Relaxed structures from a DFT study of an N vacancy near the interface of SiO2 on Si3N4

They can include metastable forms and reference structures, such as a clean host or a free molecule. Learned potentials proposed many of the starting structures, and made any amorphous part.

A periodic cell (H11N80O75Si97, charge -2, net moment 1 μB), relaxed in r2SCAN:
263
Lattice="11.3 0 0 0 11.3 0 0.0291 0.0511 25.4063" pbc="T T T"
O 6.292 10.093 0.137
Si 6.864 8.574 0.234
N 1.78 6.423 0.337
Si 3.21 9.675 0.327
O 8.989 5.874 0.363
N 10.709 7.817 0.43
O 10.485 10.534 0.372
Si 9.632 2.185 0.735
O 5 5.861 0.764
N 4.183 8.302 0.798
O 11.085 2.887 0.944
N 1.671 9.218 0.902
Si 1.151 1.954 1.089
Si 6.127 4.736 1.082
N 3.774 11.082 1.108
N 8.3 3.038 1.305
Si 3.47 3.775 1.337
Si 5.509 10.854 1.3
Si 10.004 6.566 1.426
N 6.271 0.982 1.625
O 2.564 2.472 1.671
N 5.085 3.451 1.709
N 6.63 7.897 1.801
N 9.265 0.815 1.893
Si 10.623 11.066 1.945
N 11.195 5.447 1.997
Si 1.516 6.074 1.965
Si 7.769 1.545 2.111
N 0.664 0.833 2.26
N 2.7 4.912 2.328
N 7.113 5.228 2.419
Si 5.031 8.337 2.365
Si 1.323 9.121 2.621
Si 5.505 2.1 2.736
Si 8.038 3.844 2.825
N 5.213 9.972 2.797
N 9.148 7.065 2.896
N 10.997 9.703 2.906
Si 3.763 10.937 2.917
Si 7.393 6.872 2.954
H 10.282 8.989 3.008
N 1.497 7.463 3.072
N 7.059 2.503 3.422
H 3.639 6.774 3.442
Si 10.986 4.563 3.473
N 4.322 1.166 3.626
N 2.393 10.11 3.564
N 9.5 3.783 3.738
N 4.394 7.408 3.656
N 0.882 3.369 3.756
Si 0.702 1.638 3.905
Si 2.402 4.196 3.864
H 9.694 1.589 4.288
N 6.805 7.342 4.55
N 10.529 1.135 4.622
N 11.168 5.962 4.631
Si 9.656 6.682 4.554
Si 1.398 6.831 4.739
N 2.455 5.568 4.801
N 1.974 1.075 4.93
N 3.528 3.443 4.851
Si 3.55 1.804 5.09
N 8.419 5.505 5.089
Si 5.221 7.148 5.148
H 7.406 2.427 5.248
Si 1.937 10.651 5.187
Si 9.036 3.98 5.459
N 9.219 7.745 5.827
Si 7.753 6.8 5.901
N 0.45 10.271 5.91
Si 10.428 0.129 5.981
N 8.091 2.669 5.967
N 4.908 5.628 5.986
Si 3.398 4.794 6.059
N 1.87 7.719 6.149
N 3.151 10.155 6.294
H 10.861 4.994 6.359
N 9.01 10.57 6.392
H 5.621 10.695 6.376
N 5.045 8.242 6.52
N 10.185 4.293 6.639
N 4.228 1.552 6.652
Si 3.36 8.514 6.797
Si 9.195 8.923 7.046
Si 4.38 11.166 6.993
N 2.208 5.201 7.357
Si 5.794 5.268 7.433
N 6.994 6.571 7.395
N 10.846 0.695 7.511
Si 7.519 2.501 7.58
N 6.163 3.587 7.684
Si 1.783 6.825 7.681
N 7.565 9.186 7.748
Si 0.649 10.529 7.669
Si 6.26 8.132 7.847
Si 8.001 10.87 7.786
N 6.892 0.898 7.945
Si 4.588 2.765 7.967
Si 10.267 3.805 8.241
N 1.852 0.342 8.25
N 0.582 3.175 8.289
N 3.137 7.67 8.293
Si 0.655 1.515 8.476
N 9.012 2.667 8.485
Si 1.922 4.139 8.637
N 0.423 7.053 8.723
N 4.379 10.939 8.697
Si 10.987 8.675 8.812
N 3.21 3.154 8.932
N 4.906 5.586 8.859
Si 5.734 0.531 9.248
N 8.951 11.067 9.221
Si 4.253 7.052 9.443
Si 9.518 1.39 9.531
N 10.167 4.949 9.53
N 5.569 8.191 9.468
Si 2.818 11.079 9.55
H 5.295 5.043 9.623
N 5.122 2.011 9.688
N 11.17 1.286 10.009
N 1.652 5.001 10.12
Si 0.178 5.906 10.077
N 2.286 9.63 10.05
H 9.463 4.702 10.212
N 6.478 10.751 10.332
Si 3.608 2.41 10.437
N 10.921 8.871 10.583
Si 8.083 11.208 10.685
N 2.493 1.128 10.8
H 8.79 7.319 10.85
Si 5.854 9.222 10.817
N 8.508 1.6 10.914
N 3.828 6.557 11.046
Si 1.246 9.301 11.243
Si 2.85 5.121 11.342
Si 0.731 0.918 11.399
Si 9.981 7.792 11.57
N 3.65 3.612 11.727
N 11.11 6.457 11.71
O 7.061 8.83 11.894
N 4.522 9.211 11.962
N 0.859 10.685 12.233
Si 3.716 7.726 12.296
N 8.707 10.839 12.266
N 1.988 8.107 12.387
Si 9.097 1.253 12.46
N 10.79 1.686 12.6
O 2.104 5.487 12.755
O 5.647 4.804 12.929
Si 1.067 6.734 12.868
Si 7.424 10.015 12.984
N 6.07 11.133 13.06
Si 4.524 3.637 13.24
N 9.638 8.316 13.191
Si 4.6 10.288 13.322
H 10.158 9.168 13.393
O 3.211 11.094 13.536
O 8.022 1.75 13.621
O 5.379 2.319 13.608
Si 1.629 10.74 13.737
O 7.488 6.83 13.824
N 4.641 7.107 13.756
Si 6.503 1.229 13.943
Si 6.026 6.058 13.874
Si 0.12 1.939 14.126
O 1.187 3.145 14.217
Si 8.471 8.018 14.416
O 0.748 6.929 14.477
O 0.931 0.616 14.589
O 3.605 3.84 14.627
N 7.591 9.492 14.63
O 1.375 9.482 14.701
N 4.858 9.607 14.926
O 10.266 2.216 15.217
Si 4.489 7.977 15.237
O 6.24 5.27 15.296
Si 2.263 3.341 15.414
Si 1.458 8.055 15.416
O 6.429 0.6 15.47
Si 6.316 10.248 15.605
O 2.994 7.703 15.777
O 9.2 7.771 15.85
O 2.459 1.906 16.226
O 5.554 7.448 16.38
O 1.541 4.382 16.495
Si 6.328 6.048 16.697
Si 10.269 1.994 16.802
O 10.487 5.777 16.823
O 0.797 8.233 16.889
O 0.121 0.963 17.249
O 8.786 1.523 17.181
Si 9.325 6.845 17.165
O 6.239 10.007 17.23
Si 1.729 0.899 17.325
O 7.821 6.224 17.315
Si 0.208 4.672 17.412
O 2.001 10.571 17.461
O 10.597 3.356 17.581
O 5.523 5.134 17.725
Si 1.236 9.256 18.079
O 4.727 2.788 18.356
Si 8.011 1.789 18.56
O 7.326 3.262 18.588
O 9.703 7.565 18.591
Si 5.876 10.778 18.607
O 4.411 0.157 18.74
O 2.295 1.568 18.7
Si 5.841 3.913 18.711
O 11.134 9.744 18.75
O 6.854 0.727 18.761
O 0.572 5.124 18.912
Si 3.857 1.64 19.104
O 2.096 8.391 19.192
Si 10.01 8.867 19.523
O 9.084 1.489 19.725
O 8.586 9.588 19.765
O 6.058 9.829 19.921
O 5.745 4.606 20.164
O 3.826 6.536 20.195
Si 0.735 4.959 20.507
Si 2.502 7.456 20.475
O 3.932 2.099 20.653
O 1.838 3.79 20.709
O 1.317 6.425 20.948
Si 7.39 9.82 20.851
O 10.613 8.729 21.041
Si 4.833 5.587 21.068
Si 8.983 0.967 21.254
O 10.659 4.517 21.303
Si 3.127 3.214 21.501
O 7.68 11.299 21.506
O 10.255 11.34 21.617
O 2.889 8.428 21.726
O 8.958 2.381 22.049
O 3.991 4.513 21.953
O 5.788 6.515 21.956
O 7.291 8.67 21.992
Si 10.85 9.93 22.143
O 1.131 10.232 22.364
Si 10.053 3.514 22.475
O 2.656 2.417 22.802
Si 6.814 7.364 22.867
O 11.29 2.623 22.99
Si 2.19 9.169 22.977
O 8.084 6.428 23.262
O 10.149 9.444 23.508
Si 1.407 2.879 23.695
O 9.35 4.293 23.708
O 1.441 4.563 23.739
O 1.269 8.116 23.8
O 3.664 6.486 23.992
O 3.217 9.792 24.073
Si 8.328 5.318 24.443
N 6.101 7.743 24.371
Si 2.525 5.451 24.585
H 9.535 1.734 24.772
O 1.494 1.819 24.918
O 6.921 4.702 25.007
Si 4.698 7.11 25.12
Si 9.957 9.225 25.102
O 3.333 4.179 25.187
O 8.429 8.839 25.301
Si 1.068 7.949 25.399

A periodic cell (H11N80O75Si97, charge -3), relaxed in r2SCAN:
263
Lattice="11.3 0 0 0 11.3 0 0.0291 0.0511 25.4063" pbc="T T T"
O 6.284 10.119 0.134
Si 6.854 8.599 0.234
O 8.989 5.889 0.338
N 1.779 6.459 0.325
Si 3.205 9.718 0.311
N 10.704 7.847 0.417
O 10.462 10.57 0.373
Si 9.614 2.211 0.73
O 4.985 5.883 0.752
N 4.166 8.336 0.787
O 11.067 2.923 0.921
N 1.658 9.268 0.872
Si 1.131 1.993 1.084
Si 6.114 4.758 1.072
N 3.77 11.132 1.085
N 8.281 3.056 1.303
Si 3.462 3.805 1.319
Si 5.502 10.881 1.299
Si 9.99 6.592 1.407
N 6.269 1.005 1.628
O 2.544 2.515 1.67
N 5.073 3.474 1.697
N 6.606 7.922 1.796
N 9.265 0.855 1.9
Si 10.611 11.106 1.947
N 11.197 5.492 1.982
Si 1.513 6.117 1.952
Si 7.765 1.56 2.134
N 0.655 0.877 2.256
N 2.703 4.946 2.314
N 7.098 5.242 2.401
Si 5.013 8.37 2.362
Si 1.31 9.18 2.591
Si 5.505 2.13 2.727
Si 8.028 3.868 2.815
N 5.174 10.006 2.786
Si 7.376 6.884 2.934
N 9.122 7.064 2.852
N 10.988 9.743 2.894
Si 3.745 10.995 2.901
N 1.493 7.527 3.041
H 10.262 9.041 3.007
N 7.048 2.538 3.425
H 3.594 6.823 3.387
Si 10.956 4.644 3.472
N 2.371 10.174 3.53
N 4.3 1.241 3.619
N 4.38 7.404 3.625
N 0.856 3.433 3.729
N 9.475 3.865 3.734
Si 2.364 4.232 3.84
Si 0.71 1.7 3.898
H 9.709 1.649 4.337
Si 9.638 6.818 4.542
N 6.777 7.198 4.538
N 10.571 1.229 4.642
N 11.148 6.059 4.611
N 2.406 5.653 4.719
Si 1.347 6.92 4.709
N 1.983 1.126 4.921
N 3.423 3.507 4.951
Si 3.549 1.853 5.12
Si 5.204 7.101 5.113
Si 1.925 10.7 5.163
H 7.439 2.485 5.254
N 8.57 5.593 5.256
Si 8.081 9.598 5.403
Si 9.097 4.023 5.485
N 9.109 8.035 5.616
Si 7.824 6.908 5.937
N 0.446 10.311 5.876
Si 10.454 0.219 5.997
N 8.134 2.725 5.961
Si 3.299 4.955 5.955
N 4.863 5.596 6.012
H 5.622 10.764 6.081
N 1.869 7.705 6.164
N 3.146 10.166 6.233
N 8.945 10.883 6.245
H 10.976 4.915 6.364
N 4.999 8.227 6.418
N 4.278 1.564 6.646
N 10.357 4.145 6.588
Si 3.355 8.529 6.743
Si 4.451 11.137 6.869
N 2.262 5.142 7.346
N 7.347 9.353 7.301
Si 5.846 5.274 7.423
N 6.973 6.625 7.375
N 10.882 0.641 7.581
Si 7.6 2.45 7.57
N 6.194 3.572 7.614
Si 0.635 10.502 7.62
Si 1.851 6.79 7.692
Si 6.223 8.214 7.746
Si 8.13 10.793 7.739
N 6.979 0.846 7.907
Si 4.801 2.585 8.063
Si 10.404 3.681 8.214
N 1.877 0.229 8.288
N 0.716 3.048 8.316
N 3.202 7.668 8.262
N 9.086 2.606 8.486
N 4.477 10.795 8.549
Si 0.693 1.394 8.643
Si 2.043 4.024 8.639
N 4.934 5.549 8.833
N 3.402 3.115 8.895
N 0.624 7.101 8.867
Si 5.828 0.396 9.164
N 8.991 10.962 9.23
Si 0.643 8.808 9.286
N 10.333 4.89 9.438
Si 4.317 7.02 9.423
N 5.611 8.17 9.427
Si 2.944 10.971 9.509
Si 9.542 1.325 9.601
N 5.339 1.932 9.614
H 5.253 4.955 9.59
H 9.395 5.205 9.653
N 2.088 9.534 10.037
N 11.175 1.254 10.145
N 1.747 4.91 10.095
Si 0.294 5.838 10.095
N 6.498 10.644 10.304
Si 3.814 2.254 10.413
N 3.071 0.81 10.717
Si 8.092 11.105 10.676
H 8.92 7.317 10.8
N 11.083 8.867 10.793
Si 5.838 9.163 10.817
N 8.424 1.5 10.899
N 3.864 6.523 11.021
Si 2.93 5.034 11.322
Si 1.29 9.395 11.541
Si 10.079 7.743 11.605
Si 0.666 1.3 11.748
N 3.74 3.532 11.676
N 11.194 6.387 11.718
O 6.987 8.731 11.933
N 4.458 9.185 11.926
Si 3.759 7.656 12.312
N 8.607 10.774 12.299
N 0.883 10.782 12.372
Si 8.881 1.215 12.514
N 2.069 8.083 12.501
O 2.194 5.449 12.733
N 10.448 1.694 12.774
Si 1.136 6.678 12.891
O 5.652 4.684 12.996
Si 7.332 9.949 12.999
N 5.987 11.064 13.067
N 9.642 8.255 13.207
Si 4.46 3.566 13.269
Si 4.512 10.253 13.323
H 10.102 9.149 13.381
O 7.798 1.739 13.639
O 5.185 2.205 13.712
N 4.683 7.029 13.747
O 3.206 11.13 13.677
O 7.511 6.732 13.833
Si 6.05 5.961 13.898
Si 1.604 10.862 13.87
Si 6.342 1.147 13.991
Si 0.042 2.011 14.134
O 1.038 3.281 14.35
Si 8.455 7.958 14.414
O 0.75 6.908 14.479
O 3.525 3.857 14.631
N 7.531 9.408 14.638
O 0.844 0.693 14.73
O 1.375 9.525 14.774
N 4.806 9.521 14.913
Si 4.469 7.897 15.221
O 10.231 2.305 15.307
O 6.254 5.212 15.342
Si 1.453 8.06 15.407
O 6.327 0.5 15.508
Si 2.193 3.385 15.46
Si 6.248 10.152 15.618
O 2.974 7.625 15.75
O 9.165 7.738 15.866
O 2.416 1.953 16.28
O 5.527 7.399 16.386
O 1.559 4.431 16.602
Si 6.311 6.016 16.726
Si 10.254 2.034 16.861
O 10.451 5.757 16.852
O 0.804 8.211 16.898
O 8.761 1.556 17.213
Si 9.295 6.827 17.186
Si 1.678 0.916 17.342
O 0.071 0.972 17.337
O 6.17 9.93 17.254
O 7.792 6.21 17.367
Si 0.196 4.689 17.471
O 1.971 10.583 17.47
O 10.616 3.362 17.705
O 5.488 5.12 17.758
Si 1.217 9.258 18.07
O 4.695 2.77 18.373
Si 7.971 1.776 18.577
O 7.281 3.243 18.641
O 9.671 7.563 18.608
Si 5.84 10.747 18.61
O 6.833 0.687 18.742
O 2.263 1.547 18.737
Si 5.801 3.897 18.738
O 11.111 9.736 18.745
O 4.385 0.14 18.772
O 0.539 5.214 18.958
Si 3.824 1.624 19.12
O 2.073 8.402 19.204
Si 9.989 8.869 19.523
O 9.04 1.48 19.747
O 8.57 9.602 19.776
O 6.035 9.819 19.941
O 5.707 4.596 20.19
O 3.809 6.549 20.202
Si 0.718 4.996 20.538
Si 2.49 7.476 20.484
O 3.909 2.108 20.666
O 1.811 3.811 20.715
Si 7.372 9.825 20.858
O 1.319 6.448 21.007
O 10.595 8.74 21.046
Si 4.805 5.597 21.08
Si 8.956 0.969 21.271
O 10.641 4.541 21.329
Si 3.102 3.229 21.501
O 7.656 11.299 21.53
O 10.235 0.053 21.629
O 2.898 8.461 21.72
O 3.955 4.532 21.969
O 5.768 6.524 21.963
O 7.283 8.674 21.998
O 8.939 2.387 22.063
Si 10.839 9.944 22.14
O 1.12 10.253 22.351
Si 10.034 3.522 22.48
O 2.634 2.434 22.805
Si 6.799 7.373 22.867
O 11.273 2.635 22.998
Si 2.189 9.201 22.964
O 8.069 6.433 23.251
O 10.145 9.466 23.512
Si 1.389 2.902 23.697
O 9.327 4.294 23.713
O 1.42 4.587 23.74
O 1.271 8.143 23.785
O 3.656 6.514 23.981
O 3.214 9.832 24.057
Si 8.313 5.33 24.434
N 6.093 7.764 24.371
Si 2.515 5.481 24.571
H 9.512 1.75 24.772
O 1.488 1.844 24.92
O 6.903 4.72 24.997
Si 4.685 7.139 25.116
Si 9.946 9.256 25.105
O 3.323 4.205 25.169
O 8.419 8.857 25.297
Si 1.062 7.984 25.383

A periodic cell (H11N80O75Si97, charge -2, net moment 1 μB), relaxed in r2SCAN:
263
Lattice="11.3 0 0 0 11.3 0 0.0291 0.0511 25.4063" pbc="T T T"
O 6.284 10.093 0.127
Si 6.861 8.577 0.223
O 8.984 5.874 0.345
N 1.777 6.433 0.326
Si 3.207 9.684 0.315
N 10.707 7.826 0.417
O 10.489 10.544 0.358
Si 9.63 2.187 0.717
O 5.001 5.863 0.754
N 4.175 8.306 0.781
O 11.079 2.898 0.922
N 1.667 9.227 0.889
Si 1.148 1.97 1.073
Si 6.122 4.731 1.07
N 3.772 11.089 1.099
N 8.296 3.035 1.29
Si 3.468 3.792 1.335
Si 5.505 10.854 1.293
Si 9.999 6.569 1.402
N 6.272 0.978 1.619
O 2.552 2.496 1.67
N 5.082 3.45 1.701
N 6.62 7.899 1.79
N 9.269 0.819 1.883
Si 10.63 11.079 1.928
N 11.198 5.469 1.987
Si 1.519 6.093 1.956
Si 7.77 1.54 2.103
N 0.668 0.851 2.244
N 2.714 4.943 2.327
Si 5.019 8.335 2.347
N 7.108 5.217 2.409
Si 1.319 9.131 2.607
Si 5.508 2.099 2.728
Si 8.039 3.837 2.806
N 5.201 9.967 2.789
Si 7.381 6.861 2.925
N 9.13 7.059 2.86
H 10.277 8.992 2.942
N 10.991 9.713 2.89
Si 3.758 10.944 2.907
N 1.507 7.479 3.067
N 7.064 2.501 3.414
H 3.637 6.751 3.377
Si 10.977 4.607 3.471
N 2.378 10.13 3.544
N 4.323 1.17 3.616
N 4.386 7.38 3.618
N 0.882 3.416 3.736
N 9.489 3.825 3.727
Si 0.723 1.687 3.872
Si 2.405 4.225 3.858
H 9.714 1.662 4.257
Si 9.649 6.762 4.526
N 6.787 7.246 4.538
N 10.557 1.229 4.597
N 11.157 6.022 4.624
Si 1.392 6.849 4.739
N 3.527 3.455 4.834
N 2.443 5.578 4.823
N 1.974 1.102 4.908
Si 3.554 1.817 5.079
Si 5.195 7.095 5.112
N 8.546 5.547 5.204
Si 1.91 10.681 5.159
H 7.41 2.463 5.269
Si 9.087 3.977 5.466
N 9.122 7.951 5.667
Si 8.194 9.42 5.745
Si 7.784 6.813 5.918
N 0.402 10.316 5.859
Si 10.428 0.241 5.951
N 8.105 2.706 5.976
N 4.901 5.606 5.988
Si 3.388 4.779 6.073
N 1.851 7.723 6.164
H 5.59 10.734 6.242
N 8.894 10.897 6.225
H 10.982 4.871 6.338
N 3.123 10.162 6.253
N 5.002 8.229 6.435
N 4.224 1.558 6.643
N 10.316 4.15 6.59
Si 3.343 8.524 6.746
Si 4.377 11.161 6.932
N 2.185 5.193 7.386
Si 5.814 5.27 7.423
N 6.982 6.618 7.389
N 7.384 9.344 7.361
N 10.823 0.674 7.538
Si 7.555 2.491 7.595
Si 0.577 10.52 7.596
N 6.196 3.595 7.672
Si 1.812 6.823 7.699
Si 6.212 8.188 7.758
Si 8.078 10.875 7.774
N 6.935 0.885 7.94
Si 4.635 2.748 7.969
N 1.83 0.257 8.217
Si 10.344 3.736 8.225
N 0.641 3.098 8.343
N 3.172 7.7 8.277
N 9.056 2.634 8.503
Si 0.663 1.439 8.56
N 4.396 10.861 8.632
Si 1.954 4.1 8.665
N 4.923 5.583 8.844
N 3.276 3.162 8.942
N 0.586 7.162 8.889
Si 5.761 0.484 9.192
N 8.978 11 9.228
Si 0.583 8.856 9.294
N 10.275 4.963 9.433
Si 4.29 7.048 9.425
N 5.598 8.205 9.426
Si 2.84 11.036 9.491
Si 9.542 1.358 9.593
N 5.19 1.982 9.616
H 5.264 5.005 9.603
H 9.345 5.336 9.584
N 2.042 9.59 10.021
N 11.198 1.224 10.092
Si 0.243 5.895 10.111
N 1.673 4.946 10.15
N 6.477 10.71 10.302
Si 3.693 2.335 10.408
N 2.717 0.965 10.699
Si 8.079 11.153 10.682
H 8.901 7.381 10.818
N 11.066 8.92 10.831
Si 5.831 9.214 10.81
N 8.47 1.535 10.92
N 3.84 6.554 11.028
Si 2.888 5.075 11.344
Si 1.305 9.383 11.539
Si 0.8 1.123 11.574
Si 10.056 7.79 11.635
N 3.678 3.558 11.711
N 11.16 6.433 11.743
O 6.989 8.777 11.915
N 4.452 9.233 11.929
Si 3.763 7.689 12.318
N 8.647 10.784 12.279
N 0.988 10.807 12.364
Si 8.998 1.214 12.505
N 2.063 8.103 12.496
N 10.61 1.661 12.719
O 2.171 5.484 12.766
Si 1.115 6.709 12.906
O 5.64 4.743 12.957
Si 7.366 9.972 12.996
N 6.028 11.099 13.064
N 9.639 8.292 13.238
Si 4.488 3.595 13.261
Si 4.555 10.287 13.341
H 10.094 9.183 13.423
O 7.918 1.72 13.649
O 5.293 2.264 13.664
N 4.686 7.074 13.745
O 3.251 11.188 13.681
O 7.508 6.774 13.832
Si 6.05 5.999 13.885
Si 1.664 10.859 13.895
Si 6.425 1.183 13.979
Si 0.032 1.976 14.174
O 1.124 3.171 14.254
Si 8.454 7.984 14.44
O 0.751 6.939 14.495
O 3.559 3.84 14.634
N 7.548 9.445 14.641
O 0.849 0.664 14.726
O 1.436 9.52 14.765
N 4.828 9.556 14.922
Si 4.491 7.927 15.232
O 10.235 2.321 15.31
O 6.252 5.228 15.316
Si 2.217 3.347 15.432
Si 1.477 8.064 15.432
O 6.366 0.542 15.498
Si 6.274 10.195 15.626
O 3 7.637 15.769
O 9.161 7.756 15.886
O 2.435 1.925 16.265
O 5.559 7.416 16.376
O 1.514 4.385 16.531
Si 6.321 6.016 16.712
O 10.461 5.766 16.841
Si 10.246 2.034 16.876
O 0.812 8.228 16.903
O 8.76 1.535 17.209
Si 9.299 6.825 17.194
O 0.085 0.988 17.322
O 6.19 9.96 17.253
Si 1.693 0.918 17.356
O 7.802 6.193 17.355
Si 0.19 4.68 17.455
O 1.972 10.588 17.478
O 10.583 3.371 17.703
O 5.488 5.117 17.732
Si 1.22 9.265 18.09
O 4.702 2.77 18.358
Si 7.973 1.778 18.579
O 7.29 3.249 18.616
O 9.679 7.553 18.614
Si 5.844 10.756 18.621
O 2.273 1.564 18.737
Si 5.807 3.9 18.721
O 11.107 9.739 18.746
O 4.383 0.141 18.764
O 6.827 0.702 18.76
O 0.576 5.186 18.934
Si 3.838 1.629 19.119
O 2.078 8.406 19.21
Si 9.989 8.865 19.527
O 9.048 1.482 19.742
O 8.569 9.594 19.771
O 6.037 9.818 19.942
O 5.714 4.601 20.169
O 3.813 6.545 20.195
Si 0.733 4.981 20.524
Si 2.494 7.468 20.485
O 3.933 2.108 20.662
O 1.831 3.802 20.71
Si 7.376 9.82 20.86
O 1.319 6.439 20.988
O 10.602 8.732 21.042
Si 4.815 5.593 21.07
Si 8.963 0.965 21.268
O 10.654 4.525 21.31
Si 3.12 3.224 21.5
O 7.663 11.295 21.526
O 10.241 0.045 21.622
O 2.899 8.446 21.726
O 3.974 4.526 21.964
O 5.779 6.519 21.95
O 7.293 8.667 21.998
O 8.947 2.382 22.06
Si 10.842 9.935 22.137
O 1.122 10.241 22.355
Si 10.049 3.513 22.471
O 2.652 2.421 22.799
Si 6.811 7.36 22.859
O 11.285 2.621 22.985
Si 2.188 9.186 22.968
O 8.078 6.417 23.248
O 10.141 9.446 23.502
Si 1.401 2.883 23.687
O 9.35 4.287 23.71
O 1.433 4.567 23.735
O 1.27 8.128 23.789
O 3.661 6.49 23.982
O 3.212 9.812 24.065
Si 8.322 5.312 24.43
N 6.103 7.74 24.366
Si 2.521 5.457 24.575
H 9.531 1.726 24.758
O 1.498 1.823 24.909
O 6.916 4.697 24.997
Si 4.696 7.111 25.109
Si 9.955 9.235 25.094
O 3.328 4.189 25.184
O 8.428 8.85 25.305
Si 1.065 7.957 25.385
